Relaxed structures from a DFT study of interstitial Cu at the Ga core of the 30° Shockley partial in GaAs (F-43m)

They can include metastable forms and reference structures, such as a clean host or a free molecule. Learned potentials proposed many of the starting structures, and made any amorphous part.

The defect in the dipole's cell (As288CuGa288, charge +2, net moment 1 μB), relaxed in r2SCAN:
577
Lattice="21.4436 -19.6645 0.9696 20.3312 19.6645 -0.8532 0 0 16.0337" pbc="T T T"
As 12.495 9.4 -0.352
Ga 28.72 10.235 -0.286
As 17.196 6.135 -0.179
Ga 26.445 6.956 -0.19
As 19.487 9.399 -0.163
As 26.423 9.402 -0.205
Ga 14.828 10.212 -0.235
Ga 21.802 10.213 -0.156
As 14.854 12.677 -0.215
Ga 24.114 13.483 -0.153
As 21.909 2.856 -0.059
Ga 17.262 3.684 -0.11
Ga 24.205 3.683 -0.078
As 24.146 6.132 -0.142
Ga 19.514 6.946 -0.145
As 21.804 12.666 -0.127
Ga 17.186 13.487 -0.142
As 17.247 15.946 -0.064
As 24.137 15.936 -0.082
Ga 19.581 16.78 -0.034
As 12.973 -0.454 0.145
As 19.728 -0.413 0.076
Cu 31.802 0.027 0.124
Ga 15.219 0.416 0.06
Ga 22.026 0.406 0.063
Ga 19.869 -2.863 0.186
Ga 12.991 -2.914 0.288
Ga 26.854 -2.88 0.265
As 29.288 -6.956 0.418
As 31.641 -3.637 0.442
Ga 10.731 -6.298 0.467
Ga 31.618 -6.121 0.518
As 10.76 -3.891 0.474
As 8.393 -6.999 0.594
Ga 6.101 -2.898 0.716
Ga 33.994 -2.847 0.824
As 6.139 -0.425 0.854
Ga 3.901 0.445 0.958
As 34.054 -0.372 1.105
As 41.204 -0.419 1.079
Ga 38.917 0.424 1.129
As 4.221 2.886 1.198
Ga 6.584 3.685 1.266
As 6.637 6.142 1.371
Ga 34.488 3.777 1.483
As 34.527 6.21 1.523
Ga 8.983 6.921 1.563
Ga 11.329 10.235 1.629
As 11.43 2.809 1.685
As 32.182 3.026 1.68
As 13.691 6.129 1.728
Ga 29.901 7.011 1.678
As 29.892 9.446 1.694
As 9.583 -0.619 1.763
Ga 13.746 3.673 1.803
As 27.616 6.152 1.804
Ga 16.017 6.946 1.809
As 16 9.404 1.783
As 22.959 9.396 1.845
Ga 18.324 10.216 1.837
Ga 25.266 10.212 1.809
As 25.262 12.66 1.834
As 18.435 2.86 1.92
As 25.372 2.862 1.93
Ga 20.743 3.677 1.934
Ga 27.653 3.705 1.881
As 20.679 6.128 1.869
Ga 22.987 6.945 1.864
As 18.338 12.673 1.866
Ga 20.659 13.491 1.886
Ga 23.025 16.778 1.949
As 29.994 -0.436 2.007
As 20.707 15.947 1.963
As 16.284 -0.412 2.12
As 23.212 -0.42 2.072
Ga 11.768 0.396 2.078
Ga 18.582 0.412 2.082
Ga 25.5 0.412 2.052
As 18.729 -16.782 2.188
Ga 21.047 -15.951 2.162
As 21.107 -13.498 2.244
As 21.045 -3.683 2.2
Ga 16.414 -2.864 2.221
Ga 23.354 -2.872 2.209
Ga 16.505 -12.655 2.3
Ga 23.429 -12.683 2.258
As 16.505 -10.209 2.329
As 23.449 -10.227 2.291
Ga 18.816 -9.398 2.288
Ga 25.774 -9.421 2.339
As 25.763 -6.963 2.317
As 18.792 -6.948 2.275
Ga 14.16 -6.151 2.35
Ga 21.103 -6.136 2.263
As 14.121 -3.699 2.307
As 28.042 -3.695 2.312
Ga 28.088 -6.156 2.395
Ga 9.558 -3.006 2.406
Ga 30.364 -2.868 2.363
As 30.449 -10.267 2.493
Ga 11.878 -9.429 2.462
As 11.864 -6.99 2.492
Ga 32.108 0.726 2.519
As 32.793 -6.952 2.553
Ga 7.234 -6.195 2.613
Ga 35.131 -6.157 2.745
As 7.252 -3.753 2.666
Ga 7.492 0.416 2.742
As 35.184 -3.69 2.819
Ga 37.538 -2.886 2.912
As 2.824 -0.421 2.963
Ga 0.541 0.426 3.015
As 37.719 -0.422 3.088
Ga 35.436 0.421 3.176
As 7.798 2.827 3.258
As 35.605 2.886 3.436
Ga 10.172 3.583 3.611
As 10.165 6.068 3.599
Ga 33.382 7.009 3.552
Ga 31.068 3.878 3.705
As 31.051 6.284 3.686
Ga 12.494 6.924 3.706
As 12.496 9.399 3.659
Ga 28.735 10.232 3.721
As 17.19 6.128 3.83
Ga 26.457 6.962 3.815
As 19.488 9.398 3.844
As 26.431 9.409 3.803
Ga 14.825 10.218 3.774
As 14.845 12.685 3.794
As 14.93 2.855 3.852
As 28.836 2.882 3.865
Ga 17.254 3.674 3.903
Ga 24.213 3.681 3.931
As 24.157 6.132 3.866
Ga 19.51 6.943 3.865
Ga 21.804 10.216 3.852
As 21.815 12.672 3.879
Ga 17.177 13.492 3.869
Ga 24.128 13.493 3.854
As 17.229 15.952 3.949
As 24.179 15.951 3.922
As 21.918 2.857 3.95
Ga 19.56 16.78 3.977
As 19.773 -0.414 4.08
As 26.628 -0.425 4.091
Ga 15.063 0.412 4.094
Ga 22.065 0.409 4.07
Ga 28.894 0.415 4.06
As 22.184 -16.779 4.159
Ga 24.516 -15.95 4.177
Ga 17.586 -15.949 4.209
As 17.583 -3.685 4.222
As 24.53 -3.693 4.237
Ga 19.883 -2.865 4.196
As 12.738 -0.433 4.2
As 17.64 -13.494 4.286
As 24.584 -13.497 4.266
Ga 19.955 -12.675 4.256
Ga 26.918 -12.689 4.334
As 19.967 -10.221 4.289
Ga 15.355 -9.4 4.346
Ga 22.285 -9.408 4.291
As 15.332 -6.955 4.339
As 22.267 -6.954 4.277
Ga 17.636 -6.135 4.281
Ga 24.586 -6.148 4.306
Ga 12.944 -2.881 4.3
Ga 26.844 -2.874 4.28
As 13.053 -10.226 4.432
As 26.95 -10.227 4.357
As 29.295 -6.944 4.423
As 31.654 -3.599 4.429
Ga 29.284 -9.42 4.469
Ga 10.672 -6.134 4.484
Ga 31.624 -6.09 4.517
As 10.639 -3.657 4.498
As 8.386 -6.987 4.602
Ga 6.169 -2.899 4.717
Ga 34.034 -2.866 4.832
As 6.411 -0.436 4.811
Ga 4.085 0.42 4.927
Ga 32.246 0.65 4.997
As 41.128 -0.418 5.097
As 34.376 -0.438 5.22
Ga 38.84 0.426 5.151
As 4.249 2.875 5.194
Ga 6.599 3.676 5.258
As 6.647 6.137 5.367
Ga 34.515 3.782 5.472
As 34.538 6.214 5.534
As 32.232 2.999 5.647
Ga 8.988 6.923 5.563
Ga 11.327 10.245 5.634
As 11.388 2.786 5.716
As 13.679 6.112 5.74
Ga 29.899 7.02 5.719
As 29.892 9.453 5.718
Ga 13.725 3.649 5.821
As 27.617 6.151 5.814
Ga 16.009 6.936 5.817
As 15.997 9.396 5.788
Ga 18.322 10.212 5.842
Ga 25.265 10.207 5.817
As 25.256 12.654 5.847
As 18.441 2.86 5.926
As 25.378 2.86 5.942
Ga 20.748 3.677 5.941
Ga 27.662 3.701 5.854
As 20.681 6.128 5.876
Ga 22.989 6.943 5.868
As 22.958 9.393 5.853
As 18.34 12.67 5.867
Ga 20.661 13.492 5.888
Ga 23.031 16.786 5.941
As 30.236 -0.362 6.013
As 20.714 15.948 5.958
As 16.31 -0.417 6.069
As 23.21 -0.419 6.104
Ga 18.601 0.412 6.057
Ga 25.498 0.411 6.089
As 18.713 -16.78 6.197
Ga 21.036 -15.948 6.171
As 21.046 -3.682 6.216
Ga 16.416 -2.868 6.215
Ga 23.355 -2.87 6.223
As 21.103 -13.494 6.252
Ga 16.513 -12.65 6.308
Ga 23.425 -12.674 6.268
As 16.508 -10.205 6.342
As 23.452 -10.218 6.299
Ga 18.819 -9.395 6.3
Ga 25.778 -9.41 6.349
As 18.792 -6.945 6.289
As 25.776 -6.95 6.325
Ga 14.165 -6.154 6.344
Ga 21.104 -6.134 6.276
As 14.124 -3.703 6.285
As 28.074 -3.667 6.312
Ga 11.629 0.385 6.273
Ga 11.878 -9.431 6.437
As 11.868 -6.993 6.434
Ga 28.103 -6.134 6.399
Ga 30.395 -2.809 6.351
As 30.451 -10.264 6.498
As 32.789 -6.939 6.558
Ga 7.227 -6.207 6.631
Ga 9.524 -3.004 6.622
As 7.226 -3.769 6.71
Ga 35.13 -6.158 6.766
As 35.179 -3.693 6.854
Ga 37.532 -2.879 6.936
As 2.859 -0.412 6.899
Ga 7.35 0.436 6.941
Ga 0.569 0.428 6.966
As 37.719 -0.417 7.168
As 9.517 -0.612 7.252
Ga 35.449 0.473 7.258
As 7.759 2.854 7.286
As 35.612 2.92 7.455
Ga 10.15 3.601 7.633
As 10.155 6.08 7.61
Ga 33.379 7.018 7.558
Ga 31.08 3.753 7.681
As 31.078 6.198 7.686
Ga 12.489 6.928 7.713
As 12.495 9.403 7.663
Ga 28.72 10.236 7.731
As 17.195 6.136 7.837
Ga 26.45 6.951 7.822
As 26.425 9.399 7.811
Ga 14.829 10.21 7.781
As 14.857 12.673 7.8
As 14.95 2.853 7.857
As 28.82 2.898 7.87
Ga 17.261 3.685 7.906
Ga 24.214 3.679 7.937
As 24.15 6.129 7.876
Ga 19.513 6.947 7.87
As 19.487 9.4 7.851
Ga 21.802 10.214 7.859
As 21.803 12.668 7.888
Ga 17.188 13.486 7.875
Ga 24.113 13.484 7.862
As 24.135 15.937 7.932
Ga 29.019 0.464 7.991
As 21.916 2.856 7.961
As 17.253 15.945 7.951
Ga 19.586 16.781 7.982
As 19.74 -0.41 8.098
As 26.73 -0.411 8.085
Ga 15.217 0.416 8.076
Ga 22.043 0.406 8.09
As 22.192 -16.779 8.156
Ga 24.524 -15.952 8.173
Ga 17.596 -15.939 8.226
As 17.568 -3.678 8.233
As 24.549 -3.681 8.244
Ga 19.873 -2.861 8.206
As 12.971 -0.454 8.161
As 17.647 -13.487 8.298
As 24.588 -13.497 8.264
Ga 19.96 -12.67 8.267
Ga 26.924 -12.697 8.335
As 19.975 -10.216 8.298
Ga 22.292 -9.403 8.301
As 22.277 -6.948 8.285
Ga 17.626 -6.13 8.291
Ga 24.597 -6.139 8.313
Ga 12.99 -2.913 8.305
Ga 26.868 -2.865 8.28
As 13.033 -10.203 8.442
As 26.952 -10.232 8.363
Ga 15.345 -9.398 8.355
As 15.318 -6.949 8.35
As 29.294 -6.943 8.431
As 31.64 -3.593 8.438
Ga 29.284 -9.421 8.476
Ga 10.731 -6.297 8.484
Ga 31.621 -6.086 8.527
As 10.759 -3.89 8.491
As 8.393 -6.998 8.611
Ga 6.099 -2.897 8.731
Ga 34.001 -2.845 8.852
As 6.136 -0.424 8.868
Ga 3.897 0.446 8.97
As 41.228 -0.42 9.096
Ga 38.949 0.426 9.144
As 34.22 -0.385 9.224
As 4.219 2.887 9.212
Ga 6.583 3.686 9.281
As 6.637 6.143 9.387
Ga 34.528 3.786 9.5
As 34.539 6.217 9.541
Ga 8.983 6.923 9.578
Ga 11.328 10.241 9.641
As 11.429 2.809 9.701
As 32.219 3.042 9.715
As 13.69 6.129 9.743
Ga 29.905 7.017 9.691
As 29.893 9.45 9.711
As 9.58 -0.618 9.777
Ga 13.744 3.673 9.819
As 27.622 6.154 9.82
Ga 16.017 6.945 9.825
As 16.001 9.402 9.8
Ga 25.266 10.213 9.823
As 25.261 12.662 9.849
As 18.434 2.861 9.935
As 25.384 2.862 9.95
Ga 20.742 3.679 9.947
Ga 27.663 3.705 9.878
As 20.677 6.13 9.884
Ga 22.986 6.947 9.876
As 22.959 9.397 9.86
Ga 18.325 10.214 9.853
As 18.34 12.671 9.882
Ga 20.66 13.49 9.903
As 20.71 15.946 9.98
Ga 23.027 16.779 9.966
As 16.282 -0.412 10.136
As 23.249 -0.414 10.097
As 30.095 -0.411 10.098
Ga 11.765 0.396 10.094
Ga 18.579 0.413 10.096
Ga 25.553 0.414 10.075
As 18.739 -16.778 10.203
Ga 21.054 -15.947 10.178
As 21.054 -3.678 10.218
Ga 16.414 -2.863 10.237
Ga 23.366 -2.866 10.227
Ga 32.238 0.674 10.175
As 21.112 -13.494 10.26
Ga 23.434 -12.679 10.275
Ga 16.516 -12.648 10.317
As 16.51 -10.204 10.346
As 23.454 -10.222 10.307
Ga 18.821 -9.393 10.305
As 25.773 -6.954 10.334
As 18.797 -6.943 10.292
Ga 21.109 -6.13 10.28
As 14.121 -3.698 10.324
As 28.064 -3.679 10.326
Ga 25.779 -9.414 10.355
Ga 14.16 -6.149 10.367
Ga 28.098 -6.144 10.409
Ga 9.556 -3.005 10.421
Ga 30.391 -2.859 10.389
As 30.449 -10.264 10.508
Ga 11.879 -9.426 10.479
As 11.864 -6.987 10.509
As 32.794 -6.944 10.563
Ga 7.232 -6.193 10.629
As 7.25 -3.751 10.682
Ga 35.137 -6.167 10.763
As 35.196 -3.704 10.835
Ga 7.489 0.416 10.757
Ga 37.553 -2.893 10.932
As 2.834 -0.422 10.981
Ga 0.554 0.427 11.034
As 37.803 -0.435 11.127
Ga 35.547 0.413 11.179
As 7.796 2.827 11.274
As 35.639 2.882 11.452
Ga 10.171 3.583 11.627
As 10.164 6.068 11.615
Ga 33.391 7.013 11.568
Ga 31.068 3.889 11.71
As 31.058 6.291 11.698
Ga 12.493 6.923 11.721
As 12.495 9.399 11.672
Ga 28.733 10.236 11.735
As 17.189 6.128 11.847
Ga 26.453 6.967 11.826
As 26.429 9.413 11.817
Ga 14.826 10.212 11.792
As 14.848 12.677 11.813
As 14.929 2.855 11.867
As 28.836 2.919 11.895
Ga 17.253 3.674 11.918
Ga 24.209 3.686 11.94
As 24.154 6.136 11.88
Ga 19.509 6.944 11.88
As 19.488 9.398 11.861
Ga 21.804 10.216 11.868
As 21.815 12.672 11.896
Ga 17.18 13.485 11.888
Ga 24.129 13.493 11.871
As 24.18 15.951 11.94
As 21.915 2.859 11.962
As 17.236 15.943 11.97
Ga 19.567 16.777 11.997
As 19.771 -0.413 12.09
As 26.688 -0.415 12.138
Ga 15.06 0.412 12.109
Ga 22.061 0.41 12.075
Ga 28.95 0.476 12.078
As 22.187 -16.777 12.176
Ga 17.608 -15.942 12.228
Ga 24.518 -15.949 12.194
As 17.583 -3.684 12.238
Ga 19.884 -2.864 12.21
As 12.735 -0.433 12.216
As 17.65 -13.489 12.304
As 24.586 -13.495 12.282
Ga 19.963 -12.67 12.273
As 19.973 -10.216 12.306
Ga 22.29 -9.403 12.308
As 22.274 -6.947 12.294
Ga 17.637 -6.134 12.297
Ga 24.595 -6.141 12.323
As 24.547 -3.682 12.255
Ga 12.943 -2.88 12.316
Ga 26.868 -2.872 12.3
Ga 26.919 -12.688 12.35
As 13.055 -10.223 12.449
As 26.951 -10.226 12.373
Ga 15.357 -9.398 12.362
As 15.333 -6.953 12.355
As 29.297 -6.945 12.44
Ga 29.285 -9.421 12.486
Ga 10.671 -6.132 12.501
Ga 31.628 -6.103 12.536
As 10.638 -3.655 12.514
As 31.657 -3.612 12.454
As 8.384 -6.984 12.618
Ga 6.169 -2.898 12.735
Ga 34.033 -2.885 12.836
As 6.413 -0.435 12.83
Ga 4.088 0.419 12.948
Ga 32.273 0.686 13.047
As 41.157 -0.423 13.125
As 34.393 -0.441 13.171
Ga 38.88 0.428 13.182
As 4.249 2.875 13.213
Ga 6.599 3.675 13.275
As 6.647 6.136 13.384
Ga 34.539 3.777 13.479
As 34.54 6.21 13.55
Ga 8.988 6.921 13.58
Ga 11.329 10.237 13.65
As 11.387 2.786 13.733
As 32.229 3.028 13.656
Ga 29.895 7.026 13.73
As 29.89 9.456 13.731
Ga 13.725 3.649 13.837
As 13.678 6.112 13.756
As 27.609 6.166 13.829
Ga 16.009 6.935 13.835
As 15.997 9.395 13.807
Ga 25.264 10.208 13.833
As 18.439 2.86 13.941
Ga 27.636 3.722 13.877
As 20.679 6.129 13.892
Ga 22.987 6.945 13.883
As 22.958 9.394 13.869
Ga 18.323 10.209 13.861
As 18.341 12.667 13.888
As 25.256 12.655 13.864
Ga 20.662 13.489 13.907
As 25.361 2.866 13.954
Ga 20.745 3.678 13.955
As 20.716 15.946 13.98
Ga 23.033 16.784 13.961
As 16.307 -0.417 14.083
As 23.191 -0.421 14.106
Ga 18.597 0.412 14.068
Ga 25.469 0.417 14.087
As 18.725 -16.778 14.22
Ga 21.044 -15.946 14.192
As 21.044 -3.683 14.23
Ga 16.415 -2.868 14.23
Ga 23.354 -2.871 14.236
As 30.322 -0.383 14.161
As 21.106 -13.493 14.271
Ga 16.516 -12.651 14.325
Ga 23.428 -12.673 14.285
As 23.453 -10.217 14.316
Ga 18.819 -9.396 14.316
As 18.792 -6.946 14.305
As 25.777 -6.949 14.343
Ga 21.104 -6.135 14.291
As 14.122 -3.703 14.301
As 28.082 -3.669 14.337
Ga 11.63 0.386 14.291
As 16.508 -10.206 14.359
Ga 25.78 -9.41 14.366
As 11.867 -6.992 14.45
Ga 14.165 -6.153 14.36
Ga 28.106 -6.139 14.418
Ga 30.421 -2.859 14.406
As 30.45 -10.267 14.515
Ga 11.877 -9.429 14.453
As 32.791 -6.95 14.577
Ga 7.227 -6.207 14.648
Ga 9.525 -3.004 14.64
As 7.226 -3.768 14.728
Ga 35.13 -6.162 14.78
As 35.177 -3.695 14.864
As 2.865 -0.414 14.923
Ga 37.531 -2.886 14.95
Ga 0.577 0.426 14.994
Ga 7.351 0.436 14.96
As 37.705 -0.42 15.168
As 9.518 -0.612 15.271
Ga 35.429 0.468 15.26
As 7.76 2.854 15.303
As 35.603 2.914 15.478
As 10.156 6.079 15.627
Ga 33.373 7.013 15.574
Ga 10.15 3.601 15.65
Ga 31.054 3.756 15.709
As 31.067 6.2 15.695
Ga 12.49 6.926 15.731
As 14.951 2.853 15.875
As 28.788 2.912 15.881
Ga 28.891 0.481 16.032
As 26.646 -0.429 16.083
As 22.194 -16.78 16.178
Ga 24.525 -15.954 16.193
Ga 17.591 -15.943 16.243
As 17.565 -3.681 16.249
As 17.642 -13.49 16.316
As 24.588 -13.5 16.283
Ga 19.957 -12.673 16.284
As 19.971 -10.22 16.315
Ga 22.288 -9.407 16.318
As 22.272 -6.953 16.301
Ga 17.623 -6.133 16.307
Ga 24.591 -6.146 16.33
As 24.537 -3.69 16.259
Ga 26.923 -12.701 16.352
As 26.949 -10.237 16.38
Ga 15.342 -9.401 16.372
As 15.315 -6.952 16.366
As 13.029 -10.208 16.456
Ga 29.281 -9.431 16.494
